Relaxed surfaces of NiHo2Bi4 (P-4m2)

Miller indices refer to the conventional cell with roughly a = 4.5 Å, c = 8.8 Å. A slab's termination, or an adsorbate's site, needn't be the most stable one. Unless it was free, the lattice is the bulk crystal's, which may come from another functional.

A (001) slab (4 Bi, 2 Ho and 1 Ni atoms), relaxed in RPBE with the first 4 atoms held:
7
Lattice="4.5637 0 0 0 4.5637 0 0 0 22.1402" pbc="T T F"
Bi 0 0 6.388
Bi 2.282 2.282 6.387
Ho 2.282 0 9.029
Bi 0 2.282 9.787
Ni 0 0 11.199
Bi 2.282 0 12.767
Ho 0 2.282 12.904

A (001) slab (4 Bi, 2 Ho and 1 Ni atoms), relaxed in RPBE with the first 4 atoms held:
7
Lattice="4.5637 0 0 0 4.5637 0 0 0 22.1402" pbc="T T F"
Ho 0 2.282 6.758
Bi 2.282 0 6.906
Ni 0 0 8.516
Bi 0 2.282 9.853
Ho 2.282 0 10.417
Bi 0 0 13.131
Bi 2.282 2.282 13.117

A (001) slab with C added as an adsorbate (8 Bi, 1 C, 4 Ho and 2 Ni atoms), relaxed in RPBE with the first 8 atoms held:
15
Lattice="4.5637 4.5637 0 -4.5637 4.5637 0 0 0 22.1402" pbc="T T F"
Bi 0 0 6.388
Bi -2.282 2.282 6.387
Bi 2.282 2.282 6.387
Bi 0 4.564 6.388
Ho -2.282 4.564 9.029
Ho 2.282 4.564 9.029
Bi 0 2.282 9.787
Bi 0 6.846 9.787
Ni -0.003 4.564 11.204
Ni 4.561 4.564 11.204
Bi 2.279 4.522 12.598
Bi -2.285 4.606 12.598
Ho 0.049 2.282 13.008
Ho -0.056 6.846 13.009
C 2.279 2.282 13.661

A (001) slab with C added as an adsorbate (8 Bi, 1 C, 4 Ho and 2 Ni atoms), relaxed in RPBE with the first 8 atoms held:
15
Lattice="4.5637 4.5637 0 -4.5637 4.5637 0 0 0 22.1402" pbc="T T F"
Bi 0 0 6.388
Bi -2.282 2.282 6.387
Bi 2.282 2.282 6.387
Bi 0 4.564 6.388
Ho -2.282 4.564 9.029
Ho 2.282 4.564 9.029
Bi 0 2.282 9.787
Bi 0 6.846 9.787
Ni -0.002 4.564 11.05
Ni 4.563 4.564 11.29
Bi -2.218 4.564 12.696
Bi 2.215 4.564 12.696
Ho -0.001 2.256 12.999
Ho -0.001 6.871 12.999
C 4.562 4.564 13.405

A (001) slab with CH3 added as an adsorbate (8 Bi, 1 C, 3 H, 4 Ho and 2 Ni atoms), relaxed in RPBE with the first 8 atoms held:
18
Lattice="4.5637 4.5637 0 -4.5637 4.5637 0 0 0 22.1402" pbc="T T F"
Bi 0 0 6.388
Bi -2.282 2.282 6.387
Bi 2.282 2.282 6.387
Bi 0 4.564 6.388
Ho -2.282 4.564 9.029
Ho 2.282 4.564 9.029
Bi 0 2.282 9.787
Bi 0 6.846 9.787
Ni -0.007 4.588 11.148
Ni -0.007 9.104 11.148
Bi -2.29 4.563 12.61
Bi 2.274 4.564 12.611
Ho -0.009 6.844 12.9
Ho -0.007 2.279 13.177
C -0.037 2.258 15.555
H -0.205 1.251 15.976
H 0.913 2.626 15.984
H -0.838 2.904 15.959

A (001) slab with CH3 added as an adsorbate (8 Bi, 1 C, 3 H, 4 Ho and 2 Ni atoms), relaxed in RPBE with the first 8 atoms held:
18
Lattice="4.5637 4.5637 0 -4.5637 4.5637 0 0 0 22.1402" pbc="T T F"
Bi 0 0 6.388
Bi -2.282 2.282 6.387
Bi 2.282 2.282 6.387
Bi 0 4.564 6.388
Ho -2.282 4.564 9.029
Ho 2.282 4.564 9.029
Bi 0 2.282 9.787
Bi 0 6.846 9.787
Ni -0.004 4.564 11.039
Ni 4.556 4.564 11.173
Bi -2.065 4.564 12.562
Bi 2.053 4.564 12.567
Ho -0.005 1.848 13.149
Ho -0.005 7.279 13.149
C -4.506 4.564 15.074
H 0.645 0.849 15.492
H 0.645 8.278 15.492
H 3.662 4.564 15.621
